Relaxed structures from a DFT study of an N vacancy near the interface of Al2O3 on Al0.25Ga0.75N(0001)

They can include metastable forms and reference structures, such as a clean host or a free molecule. Learned potentials proposed many of the starting structures, and made any amorphous part.

A reaction's end (Al71Ga56H5N74O79, charge +2), relaxed in r2SCAN:
285
Lattice="11.4785 0 0 -0.4415 11.47 0 -0.3357 -0.4538 23.5157" pbc="T T T"
N 3.489 0.886 0.023
N 5.572 3.176 0.036
N 2.529 3.998 0.129
N 10.943 4.793 0.125
N 7.837 5.493 0.064
N 0.798 10.091 0.066
N 0.354 1.682 0.203
N 8.718 2.399 0.155
N 4.707 6.287 0.211
N 6.916 8.591 0.19
N 6.535 0.162 0.32
N 1.732 7.079 0.283
N 10.036 7.844 0.335
N 3.945 9.327 0.262
N 9.113 10.919 0.344
Al 5.175 1.457 0.728
Ga 2.178 2.178 0.727
Ga 7.346 3.718 0.686
Ga 10.47 3.003 0.751
Ga 4.322 4.461 0.771
Ga 1.216 5.253 0.806
Ga 9.563 5.999 0.811
Ga 6.537 6.761 0.78
Al 3.483 7.571 0.85
Ga 2.562 10.621 0.763
Ga 10.956 11.339 0.812
Al 8.281 0.72 0.883
Ga 0.352 8.351 0.853
Ga 8.662 9.091 0.905
Al 5.664 9.835 0.863
N 5.172 1.391 2.675
N 2.155 2.165 2.705
N 10.516 2.966 2.707
N 7.399 3.723 2.687
N 4.317 4.485 2.73
N 6.526 6.793 2.734
N 3.4 7.557 2.738
N 2.554 10.666 2.727
N 8.242 0.682 2.762
N 1.24 5.299 2.759
N 9.612 6.01 2.765
N 0.395 8.305 2.796
N 8.726 9.088 2.819
N 5.662 9.889 2.753
N 10.952 11.369 2.758
Al 6.507 0.183 3.331
Al 3.446 0.929 3.33
Ga 0.366 1.698 3.347
Ga 8.737 2.473 3.348
Ga 5.643 3.191 3.312
Ga 2.549 3.973 3.335
Ga 4.758 6.279 3.34
Ga 3.871 9.361 3.342
Ga 10.95 4.743 3.372
Ga 7.834 5.497 3.352
Al 1.683 7.039 3.364
Ga 10.069 7.802 3.372
Ga 6.957 8.572 3.396
Ga 0.812 10.112 3.393
Ga 9.163 10.889 3.383
N 6.534 0.179 5.236
N 3.416 0.891 5.261
N 0.324 1.721 5.315
N 8.794 2.471 5.314
N 5.657 3.21 5.278
N 2.553 3.972 5.298
N 10.935 4.701 5.339
N 7.822 5.537 5.311
N 4.811 6.306 5.301
N 1.672 7.026 5.264
N 10.043 7.832 5.328
N 7.006 8.552 5.349
N 3.85 9.383 5.308
N 9.179 10.835 5.342
N 0.839 10.123 5.354
Ga 11.391 -0.083 5.935
Ga 8.299 0.678 5.914
Ga 5.192 1.428 5.876
Ga 2.108 2.189 5.92
Al 10.512 2.956 5.938
Ga 7.43 3.73 5.906
Ga 4.333 4.503 5.869
Ga 1.228 5.249 5.932
Ga 9.614 6.021 5.908
Al 6.545 6.8 5.896
Ga 3.44 7.561 5.881
Ga 0.354 8.313 5.909
Al 8.749 9.081 5.918
Ga 5.661 9.862 5.878
Al 2.566 10.629 5.911
N 5.186 1.446 7.847
N 4.289 4.489 7.818
N 6.556 6.803 7.792
N 3.452 7.595 7.836
N 8.781 9.095 7.823
N 5.633 9.871 7.826
N -0.049 -0.049 7.903
N 8.303 0.702 7.885
N 2.082 2.222 7.934
N 10.515 2.899 7.86
N 7.458 3.695 7.87
N 1.264 5.22 7.919
N 9.633 6.007 7.859
N 0.362 8.299 7.865
N 2.595 10.599 7.864
Ga 5.652 3.245 8.415
Al 2.593 3.981 8.45
Ga 4.785 6.286 8.39
Ga 6.995 8.61 8.424
Al 3.93 9.329 8.379
Ga 6.526 0.179 8.475
Ga 3.433 0.943 8.464
Al 0.342 1.683 8.517
Al 8.764 2.443 8.456
Ga 10.92 4.716 8.49
Ga 7.86 5.518 8.458
Ga 1.698 7.046 8.475
Ga 10.073 7.782 8.493
Ga 0.782 10.079 8.466
Ga 9.208 10.881 8.491
N 4.802 6.263 10.318
N 3.967 9.339 10.265
N 6.443 0.202 10.446
N 8.788 2.457 10.351
N 5.606 3.269 10.362
N 2.674 4.004 10.37
N 7.829 5.525 10.416
N 10.088 7.755 10.45
N 6.979 8.697 10.366
N 0.863 10.043 10.448
N 0.332 1.675 10.48
N 10.889 4.693 10.469
N 1.718 7.038 10.462
N 9.245 10.889 10.453
Al 2.623 10.459 10.747
Ga 7.417 3.708 10.917
Ga 1.233 5.222 10.879
Ga 6.533 6.865 10.946
Ga 3.53 7.558 10.94
Ga 5.118 1.522 10.972
Ga 2.058 2.317 11.038
Al 10.464 2.937 11.042
Al 4.404 4.566 10.981
Ga 8.78 9.105 10.994
Al 5.65 9.897 10.996
Ga 8.292 0.684 11.068
Ga 0.355 8.239 11.142
Ga -0.029 -0.179 11.183
Ga 9.552 6.006 11.173
O 2.993 10.845 12.437
H 8.286 0.656 12.602
O 7.306 3.336 12.749
O 1.161 5.017 12.705
O 6.599 7.347 12.715
O 3.89 7.523 12.749
H 2.811 0.04 12.751
O 4.698 1.978 12.805
O 4.724 4.755 12.755
O 9.082 8.959 12.822
O 5.424 9.942 12.75
O 1.834 2.47 12.941
O 10.392 2.99 12.863
O 9.007 6.113 13.008
O 0.245 7.883 13.048
O -0.143 10.727 12.992
Al 8.151 7.647 13.546
Al 5.658 3.365 13.623
Al 8.754 2.869 13.735
Al 0.466 3.629 13.689
Al 5.342 8.32 13.689
Al 3.998 6.074 13.771
Al 0.843 6.383 13.789
Al 4.247 10.806 13.843
Al 3.26 2.155 13.943
Al 10.544 9.123 13.984
Al 0.854 11.183 14.421
O 2.939 0.482 14.552
O 8.637 1.312 14.628
O -0.366 5.323 14.57
O 2.425 6.177 14.624
O 6.966 8.576 14.75
O 4.102 3.462 14.828
Al 9.33 5.708 14.802
O 4.24 9.359 14.842
O 5.472 0.493 14.94
O 5.096 6.809 14.904
O 8.997 3.96 15.048
O 9.622 7.618 14.982
O 6.636 2.939 15.107
O 9.454 10.213 15.111
O 0.27 0.865 15.166
O 0.668 9.607 15.178
Al 10.015 0.465 15.392
O 0.853 3.357 15.414
Al 7.047 1.158 15.487
O 7.519 5.874 15.517
Al 7.995 9.547 15.851
Al 6.504 7.247 16.012
Al 7.477 4.168 16.186
Al -0.111 4.781 16.343
Al 2.379 6.363 16.395
O 7.311 11.054 16.426
Al 4.037 9.046 16.541
Al 4.694 0.769 16.574
Al 0.465 1.986 16.631
Al 4.327 3.847 16.566
O 2.539 8.111 16.706
O 9.751 5.708 16.802
O 0.731 6.239 16.782
Al 0.97 9.036 16.819
O 10.205 1.333 16.88
Al 9.639 7.485 16.93
O 7.976 8.172 16.975
O 6.263 1.389 17.145
O 3.814 2.218 17.115
O 5.899 4.429 17.213
O 5.309 7.966 17.215
O 3.234 5.089 17.257
O 10.771 8.798 17.328
O 3.984 10.659 17.327
O -0.213 3.461 17.574
O 8.463 3.75 17.677
Al 7.251 0.277 18.009
O 1.489 1.315 17.978
Al 9.557 2.445 18.056
O 1.563 9.786 18.362
Al 9.054 5.288 18.578
O 8.477 1.167 18.785
Al 3.263 2.238 18.834
O 9.699 7.121 18.869
Al 5.062 7.585 18.942
Al 5.871 4.55 19.048
Al 10.26 9.23 19.005
Al 1.527 -0.092 19.097
O 5.911 10.698 19.105
O 2.098 3.595 19.193
Al 2.913 5.224 19.249
O 8.659 10.053 19.176
O -0.632 10.933 19.205
O 4.627 5.92 19.271
O 1.663 6.559 19.333
O 3.737 8.728 19.275
Al 4.097 10.557 19.274
O 3.4 0.518 19.448
Al 0.278 3.407 19.366
O 10.581 2.094 19.52
O 4.775 3.185 19.506
O 10.622 4.865 19.498
Al 1.94 8.359 19.545
Al 9.875 0.424 19.612
O 7.502 5.14 19.576
Al -0.203 6.586 19.717
Al 7.113 9.587 19.738
O 6.492 8 19.805
O 0.109 8.429 19.958
O 1.589 -0.352 21.019
O 6.701 1.984 21.221
O 0.548 3.568 21.226
O 3.034 5.043 21.168
O 3.976 10.528 21.203
O 9.31 0.529 21.326
O 3.388 2.203 21.412
Al 5.218 2.846 21.427
O 5.772 4.671 21.411
O 2.041 8.576 21.356
O 8.921 3.767 21.468
Al 7.573 5.044 21.517
O 10.806 6.294 21.472
O 7.236 9.666 21.502
Al 3.17 0.376 21.573
O 8.009 6.839 21.608
O 4.814 7.551 21.597
O 10.007 9.198 21.609
Al 0.468 9.517 21.638
Al 10.575 4.471 21.736
Al 8.32 2.035 21.775
Al 2.234 3.563 21.77
Al 6.616 7.984 21.766
Al 4.456 5.808 21.864
Al 3.663 8.912 21.917
Al 9.613 7.461 22.027
Al 8.74 10.394 22.047
H 0.01 1.202 22.697
H 6.229 -0.308 22.81
H 1.362 6.648 22.777

A reaction's end (Al71Ga56H5N74O79, charge +2), relaxed in r2SCAN:
285
Lattice="11.4785 0 0 -0.4415 11.47 0 -0.3357 -0.4538 23.5157" pbc="T T T"
N 3.484 0.898 0.019
N 5.569 3.187 0.031
N 8.717 2.41 0.15
N 2.515 4.008 0.113
N 10.945 4.799 0.146
N 7.837 5.503 0.063
N 0.793 10.1 0.06
N 0.349 1.691 0.201
N 4.704 6.301 0.198
N 6.913 8.607 0.183
N 6.529 0.174 0.317
N 1.728 7.089 0.277
N 10.037 7.851 0.318
N 3.94 9.341 0.256
N 9.11 10.936 0.32
Al 5.169 1.466 0.726
Ga 2.173 2.189 0.724
Ga 7.342 3.728 0.687
Ga 10.468 3.005 0.762
Ga 4.312 4.474 0.758
Ga 1.221 5.265 0.817
Ga 9.561 6.014 0.817
Ga 6.532 6.776 0.775
Al 3.479 7.584 0.844
Ga 0.349 8.361 0.85
Ga 2.556 10.633 0.761
Ga 10.949 11.346 0.806
Al 8.277 0.728 0.878
Ga 8.663 9.104 0.891
Al 5.659 9.847 0.861
N 5.167 1.399 2.675
N 2.148 2.174 2.703
N 10.511 2.971 2.712
N 7.395 3.731 2.685
N 4.31 4.496 2.721
N 6.519 6.803 2.732
N 3.392 7.565 2.733
N 5.655 9.896 2.749
N 2.546 10.674 2.726
N 8.237 0.687 2.759
N 1.236 5.309 2.765
N 9.608 6.019 2.767
N 0.389 8.312 2.793
N 8.722 9.096 2.811
N 10.945 11.375 2.752
Al 6.502 0.186 3.333
Al 3.439 0.936 3.329
Ga 5.635 3.202 3.308
Ga 2.545 3.982 3.336
Ga 4.749 6.29 3.343
Ga 3.865 9.368 3.342
Ga 0.36 1.7 3.35
Ga 8.73 2.478 3.351
Ga 10.945 4.75 3.378
Ga 7.827 5.507 3.352
Al 1.678 7.051 3.373
Ga 10.065 7.813 3.378
Ga 6.95 8.583 3.397
Ga 0.803 10.118 3.394
Ga 9.16 10.895 3.387
N 6.526 0.175 5.241
N 3.408 0.897 5.262
N 0.315 1.719 5.319
N 8.787 2.473 5.315
N 5.65 3.22 5.274
N 2.545 3.979 5.297
N 10.929 4.702 5.343
N 7.815 5.544 5.309
N 4.796 6.317 5.307
N 1.665 7.037 5.276
N 10.037 7.839 5.334
N 3.839 9.388 5.303
N 9.176 10.838 5.347
N 6.993 8.562 5.354
N 0.828 10.127 5.351
Ga 8.293 0.679 5.917
Ga 5.19 1.435 5.864
Ga 2.096 2.198 5.914
Al 10.507 2.955 5.946
Ga 7.425 3.734 5.905
Ga 4.322 4.511 5.874
Ga 1.221 5.257 5.941
Ga 9.61 6.025 5.911
Al 6.535 6.805 5.897
Ga 3.429 7.579 5.905
Ga 0.347 8.325 5.931
Al 8.738 9.085 5.924
Ga 5.636 9.86 5.902
Al 2.553 10.628 5.909
Ga 11.389 -0.085 5.958
N 5.187 1.452 7.841
N 4.275 4.496 7.822
N 6.545 6.8 7.79
N 8.763 9.094 7.828
N 2.576 10.615 7.849
N -0.048 -0.057 7.93
N 8.294 0.698 7.885
N 2.072 2.227 7.932
N 10.512 2.89 7.868
N 7.456 3.693 7.866
N 1.257 5.221 7.926
N 9.63 6.007 7.859
N 3.433 7.623 7.869
N 0.356 8.314 7.891
N 5.587 9.861 7.86
Ga 3.423 0.943 8.378
Ga 5.647 3.256 8.411
Ga 4.769 6.301 8.389
Ga 6.976 8.606 8.426
Ga 6.518 0.171 8.472
Al 0.343 1.678 8.546
Al 8.759 2.439 8.463
Al 2.581 3.98 8.469
Ga 10.914 4.71 8.495
Ga 7.855 5.517 8.454
Ga 1.682 7.046 8.499
Ga 10.063 7.785 8.499
Al 3.865 9.366 8.463
Ga 0.804 10.087 8.532
Ga 9.2 10.877 8.5
N 4.788 6.272 10.312
N 6.421 0.182 10.433
N 8.786 2.444 10.358
N 5.6 3.265 10.351
N 2.66 3.984 10.384
N 7.826 5.514 10.406
N 6.95 8.682 10.367
N 3.854 9.391 10.377
N 0.36 1.662 10.506
N 10.883 4.673 10.472
N 1.697 7.018 10.485
N 10.062 7.74 10.455
N 0.85 10.028 10.512
N 9.214 10.88 10.458
Ga 5.063 1.501 10.906
Ga 7.409 3.7 10.918
Ga 1.227 5.192 10.893
Ga 6.527 6.844 10.936
Al 10.475 2.912 11.048
Al 4.389 4.564 10.951
Ga 3.506 7.539 10.975
Ga 8.754 9.095 11.003
Al 5.611 9.879 10.969
Ga 8.258 0.673 11.06
Ga 2.141 2.246 11.104
Ga -0.061 -0.186 11.196
Ga 9.549 5.979 11.165
Ga 0.32 8.21 11.162
Al 2.519 10.379 11.209
H 8.211 0.657 12.593
O 4.7 4.744 12.714
O 1.102 5.022 12.727
O 6.64 7.262 12.715
O 5.37 9.818 12.71
O 4.951 1.985 12.798
O 7.335 3.444 12.763
O 3.882 7.438 12.782
O 9.082 8.935 12.825
O 10.388 2.971 12.881
O 2.63 10.766 12.935
O 1.863 2.469 12.962
O 9.081 6.073 13.024
O -0.217 10.71 12.984
O 0.232 7.862 13.077
H 5.151 1.286 13.49
Al 5.662 3.466 13.623
Al 8.191 7.604 13.551
Al 8.734 2.866 13.736
Al 0.455 3.608 13.677
Al 5.367 8.189 13.685
Al 3.957 5.983 13.817
Al 0.803 6.363 13.838
Al 4.204 10.578 13.805
Al 10.576 9.189 13.963
Al 1.108 11.183 14.221
Al 2.74 2.479 14.529
O 8.622 1.286 14.595
O 5.46 0.421 14.691
O -0.316 5.178 14.694
O 2.383 6.174 14.669
O 6.973 8.515 14.727
Al 9.324 5.667 14.817
O 4.09 3.656 14.852
O 5.111 6.704 14.91
O 4.305 9.235 14.883
O 0.356 0.815 15.028
O 9.648 7.569 14.991
O 2.97 0.783 15.084
O 6.607 2.927 15.084
O 8.987 3.928 15.071
O 0.732 9.67 15.135
O 9.437 10.196 15.102
Al 10.096 0.456 15.248
O 1.265 3.175 15.283
Al 6.983 1.091 15.398
O 7.526 5.847 15.51
Al 7.958 9.55 15.815
Al 6.504 7.216 16.017
Al 7.457 4.145 16.182
Al 4.412 0.787 16.343
Al 2.359 6.431 16.427
O 7.188 11.014 16.35
Al 0.544 1.916 16.546
Al -0.194 4.957 16.508
Al 4.342 3.952 16.615
Al 4.046 9.047 16.584
O 10.266 1.337 16.744
O 2.525 8.162 16.723
O 9.699 5.747 16.83
O 0.697 6.378 16.82
Al 0.967 9.125 16.791
Al 9.63 7.538 16.92
O 6.075 1.323 16.975
O 7.962 8.187 16.958
O 3.772 2.342 17.107
O 5.306 7.933 17.221
O 5.921 4.471 17.252
O 3.217 5.173 17.301
O 10.766 8.853 17.311
O 3.926 10.69 17.265
O -0.106 3.457 17.406
O 8.469 3.752 17.66
Al 7.098 0.29 17.895
Al 9.522 2.394 17.916
O 1.476 1.323 17.976
O 1.55 9.826 18.373
O 8.429 1.115 18.602
Al 9.037 5.297 18.584
Al 3.278 2.271 18.825
O 9.693 7.163 18.865
Al 5.058 7.597 18.954
Al 10.25 9.246 19.002
Al 1.502 -0.064 19.107
Al 5.874 4.572 19.098
O 5.864 10.718 19.068
O 2.094 3.612 19.198
O 3.728 8.75 19.235
O 8.647 10.061 19.185
Al 4.052 10.59 19.218
O -0.658 10.961 19.203
Al 0.267 3.394 19.285
O 10.679 4.893 19.337
Al 2.901 5.251 19.263
O 4.626 5.936 19.313
O 1.663 6.585 19.339
O 3.383 0.554 19.443
O 10.512 2.12 19.391
Al 9.808 0.424 19.536
O 4.78 3.199 19.518
Al 1.931 8.387 19.529
O 7.516 5.15 19.59
Al -0.203 6.603 19.689
Al 7.082 9.636 19.724
O 6.49 8.034 19.801
O 0.103 8.445 19.955
O 1.573 -0.327 21.019
O 6.707 2.019 21.207
O 0.512 3.547 21.183
O 3.015 5.057 21.173
O 3.959 10.547 21.179
O 9.282 0.558 21.267
O 2.037 8.6 21.344
O 3.383 2.219 21.416
Al 5.213 2.858 21.435
O 5.774 4.689 21.401
O 10.768 6.259 21.427
O 8.937 3.785 21.46
Al 7.578 5.063 21.531
O 7.213 9.707 21.492
Al 3.164 0.393 21.563
O 7.996 6.859 21.606
O 4.806 7.576 21.585
O 9.997 9.208 21.602
Al 0.461 9.534 21.631
Al 2.208 3.567 21.745
Al 8.321 2.056 21.772
Al 10.583 4.457 21.78
Al 4.449 5.829 21.847
Al 6.61 8.014 21.754
Al 3.656 8.939 21.91
Al 9.61 7.466 22.007
Al 8.734 10.42 22.015
H 0.006 1.212 22.694
H 6.225 -0.3 22.807
H 1.364 6.653 22.771

A reaction's end (Al71Ga56H5N74O79, charge +2), relaxed in r2SCAN:
285
Lattice="11.4785 0 0 -0.4415 11.47 0 -0.3357 -0.4538 23.5157" pbc="T T T"
N 3.488 0.887 0.024
N 5.575 3.178 0.046
N 2.527 4.001 0.129
N 10.944 4.795 0.12
N 7.838 5.495 0.071
N 0.8 10.091 0.069
N 0.352 1.683 0.202
N 8.718 2.399 0.154
N 4.708 6.29 0.21
N 6.916 8.593 0.193
N 6.532 0.163 0.324
N 1.731 7.08 0.285
N 10.036 7.844 0.335
N 3.943 9.328 0.263
N 9.112 10.922 0.338
Al 5.172 1.459 0.725
Ga 2.177 2.18 0.719
Ga 10.47 3.006 0.745
Ga 7.346 3.719 0.683
Ga 4.32 4.463 0.764
Ga 1.214 5.254 0.802
Ga 9.565 6 0.808
Ga 6.537 6.763 0.778
Al 3.482 7.572 0.847
Ga 0.35 8.351 0.85
Ga 2.561 10.623 0.759
Ga 10.953 11.339 0.804
Al 8.28 0.72 0.879
Ga 8.662 9.093 0.899
Al 5.661 9.835 0.861
N 5.166 1.391 2.68
N 2.146 2.167 2.706
N 10.509 2.967 2.707
N 7.394 3.723 2.692
N 4.31 4.488 2.732
N 6.518 6.795 2.741
N 3.391 7.556 2.742
N 2.546 10.665 2.733
N 8.236 0.681 2.763
N 1.232 5.301 2.762
N 9.606 6.01 2.769
N 0.387 8.303 2.799
N 8.719 9.089 2.822
N 5.653 9.888 2.756
N 10.943 11.369 2.754
Al 6.5 0.181 3.328
Al 3.437 0.931 3.323
Ga 0.356 1.696 3.341
Ga 8.73 2.473 3.346
Ga 5.636 3.193 3.306
Ga 2.541 3.976 3.328
Ga 4.75 6.279 3.341
Ga 3.863 9.36 3.338
Ga 10.942 4.742 3.371
Ga 7.827 5.498 3.35
Al 1.673 7.04 3.367
Ga 10.061 7.802 3.372
Ga 6.949 8.574 3.395
Ga 0.798 10.111 3.385
Ga 9.157 10.889 3.383
N 6.521 0.172 5.24
N 3.402 0.895 5.262
N 0.307 1.716 5.315
N 8.782 2.47 5.318
N 5.646 3.212 5.279
N 2.54 3.975 5.298
N 10.923 4.697 5.344
N 7.808 5.538 5.315
N 4.794 6.308 5.314
N 1.657 7.028 5.277
N 10.029 7.831 5.335
N 3.834 9.38 5.315
N 0.817 10.121 5.346
N 9.168 10.834 5.348
N 6.988 8.555 5.358
Ga 11.38 -0.086 5.947
Ga 8.287 0.676 5.913
Ga 5.185 1.43 5.86
Ga 2.085 2.196 5.903
Al 10.5 2.952 5.942
Ga 7.419 3.729 5.906
Ga 4.319 4.5 5.871
Ga 1.213 5.246 5.934
Ga 9.602 6.018 5.907
Al 6.532 6.8 5.898
Ga 3.423 7.562 5.884
Ga 0.336 8.319 5.918
Al 8.733 9.081 5.92
Ga 5.641 9.86 5.887
Al 2.538 10.628 5.887
N 5.173 1.444 7.842
N 4.273 4.487 7.827
N 6.537 6.802 7.799
N 8.752 9.092 7.828
N 2.559 10.609 7.832
N -0.06 -0.057 7.922
N 8.282 0.696 7.888
N 2.057 2.227 7.928
N 10.503 2.891 7.866
N 7.445 3.69 7.873
N 1.248 5.214 7.929
N 9.617 6.001 7.86
N 3.425 7.599 7.869
N 0.343 8.308 7.883
N 5.583 9.865 7.855
Al 3.856 9.343 8.345
Ga 3.404 0.946 8.358
Ga 5.639 3.241 8.422
Ga 4.769 6.284 8.383
Ga 6.967 8.61 8.43
Ga 6.511 0.181 8.482
Al 0.328 1.677 8.54
Al 8.752 2.438 8.46
Al 2.578 3.975 8.468
Ga 10.9 4.709 8.496
Ga 7.844 5.513 8.461
Ga 1.662 7.038 8.474
Ga 10.048 7.779 8.491
Ga 0.782 10.084 8.515
Ga 9.19 10.877 8.496
H 4.069 10.571 10.058
N 4.789 6.27 10.319
N 3.866 9.582 10.324
N 8.786 2.446 10.354
N 5.6 3.256 10.363
N 2.666 3.978 10.386
N 7.803 5.517 10.418
N 10.044 7.732 10.445
N 6.949 8.69 10.376
N 6.4 0.203 10.456
N 0.341 1.663 10.5
N 10.872 4.684 10.477
N 1.683 7.032 10.468
N 0.797 10.014 10.495
N 9.198 10.883 10.451
Ga 7.409 3.694 10.921
Ga 1.217 5.173 10.892
Ga 5.046 1.532 11.015
Al 4.399 4.539 10.988
Ga 6.528 6.855 10.976
Ga 3.456 7.389 11.018
Ga 8.764 9.098 11.009
Ga 8.265 0.691 11.075
Ga 2.119 2.23 11.084
Al 10.468 2.92 11.057
Al 5.715 9.909 11.075
Ga -0.094 -0.177 11.214
Ga 9.526 5.985 11.188
Ga 0.283 8.208 11.163
Al 2.4 10.388 11.258
H 8.219 0.615 12.605
O 7.329 3.342 12.745
O 4.754 4.774 12.738
O 1.189 5.002 12.716
O 6.597 7.372 12.727
O 4.703 2.017 12.839
O 3.865 7.509 12.772
O 9.082 8.952 12.824
O 5.316 9.925 12.761
O 10.404 2.971 12.871
O 2.583 10.755 12.929
O 1.868 2.429 12.986
O 8.996 6.102 13.009
O 0.249 7.865 13.047
O -0.226 10.721 12.992
Al 5.694 3.378 13.638
Al 8.165 7.645 13.577
Al 0.492 3.596 13.691
Al 5.34 8.316 13.742
Al 8.754 2.853 13.763
Al 4.008 6.032 13.815
Al 0.848 6.369 13.808
Al 4.158 10.773 13.896
Al 3.297 2.184 14.015
Al 10.573 9.174 13.988
Al 1.115 11.161 14.238
O 8.694 1.274 14.608
O -0.358 5.304 14.566
O 2.43 6.177 14.646
O 5.564 0.432 14.839
O 4.155 3.552 14.835
Al 9.342 5.697 14.811
O 6.977 8.577 14.763
O 5.117 6.797 14.907
O 4.246 9.321 14.89
O 3.12 0.655 14.963
O 9.63 7.602 14.976
O 0.435 0.807 15.081
O 6.699 2.919 15.087
O 9.028 3.95 15.059
O 0.738 9.634 15.124
O 9.475 10.199 15.123
Al 10.16 0.454 15.283
O 0.896 3.352 15.406
Al 7.068 1.099 15.465
O 7.529 5.861 15.508
Al 8.008 9.558 15.87
Al 6.528 7.241 16.033
Al 7.5 4.149 16.192
Al -0.101 4.751 16.337
Al 4.546 0.771 16.394
Al 2.37 6.373 16.423
O 7.283 11.031 16.434
Al 0.554 1.944 16.578
Al 4.35 3.879 16.593
Al 4.039 9.046 16.591
O 2.528 8.117 16.732
O 10.302 1.31 16.788
O 9.757 5.692 16.796
O 0.728 6.203 16.794
Al 0.99 9.105 16.786
Al 9.667 7.473 16.924
O 7.999 8.161 16.975
O 6.172 1.365 17.062
O 3.813 2.276 17.117
O 5.931 4.441 17.223
O 5.32 7.949 17.228
O 3.257 5.122 17.282
O 10.8 8.798 17.303
O 3.968 10.68 17.313
O -0.189 3.429 17.554
O 8.491 3.719 17.67
Al 7.171 0.308 17.968
O 1.523 1.327 17.992
Al 9.608 2.403 17.973
O 1.568 9.81 18.363
Al 9.077 5.259 18.568
O 8.492 1.13 18.678
Al 3.263 2.24 18.81
O 9.725 7.109 18.851
Al 5.069 7.586 18.956
Al 10.279 9.232 18.98
Al 1.527 -0.079 19.107
Al 5.886 4.553 19.058
O 5.904 10.716 19.107
O 2.106 3.599 19.209
O 8.679 10.031 19.205
Al 4.091 10.579 19.242
O -0.629 10.939 19.184
Al 0.282 3.38 19.349
Al 2.92 5.229 19.254
O 4.641 5.922 19.3
O 1.674 6.567 19.334
O 3.743 8.739 19.256
O 3.4 0.533 19.476
O 10.57 2.075 19.486
O 4.784 3.192 19.517
O 10.642 4.851 19.496
Al 1.943 8.371 19.528
Al 9.854 0.407 19.58
O 7.523 5.132 19.575
Al -0.189 6.582 19.706
Al 7.111 9.609 19.735
O 6.5 8.014 19.81
O 0.113 8.434 19.952
O 1.582 -0.345 21.024
O 6.704 1.987 21.22
O 0.544 3.537 21.225
O 3.031 5.049 21.178
O 3.979 10.53 21.201
O 9.296 0.531 21.302
O 2.044 8.582 21.348
O 3.4 2.209 21.434
Al 5.218 2.85 21.411
O 5.783 4.675 21.418
O 8.925 3.767 21.472
Al 7.582 5.047 21.512
O 10.811 6.292 21.465
O 7.232 9.677 21.506
Al 3.177 0.381 21.556
O 8.013 6.842 21.611
O 4.817 7.558 21.598
O 10.017 9.198 21.626
Al 0.469 9.518 21.632
Al 10.583 4.466 21.719
Al 8.323 2.037 21.77
Al 2.234 3.561 21.761
Al 6.62 7.992 21.759
Al 4.461 5.813 21.856
Al 3.663 8.92 21.911
Al 9.62 7.461 22.022
Al 8.744 10.397 22.034
H 0.011 1.205 22.695
H 6.225 -0.31 22.813
H 1.362 6.649 22.779
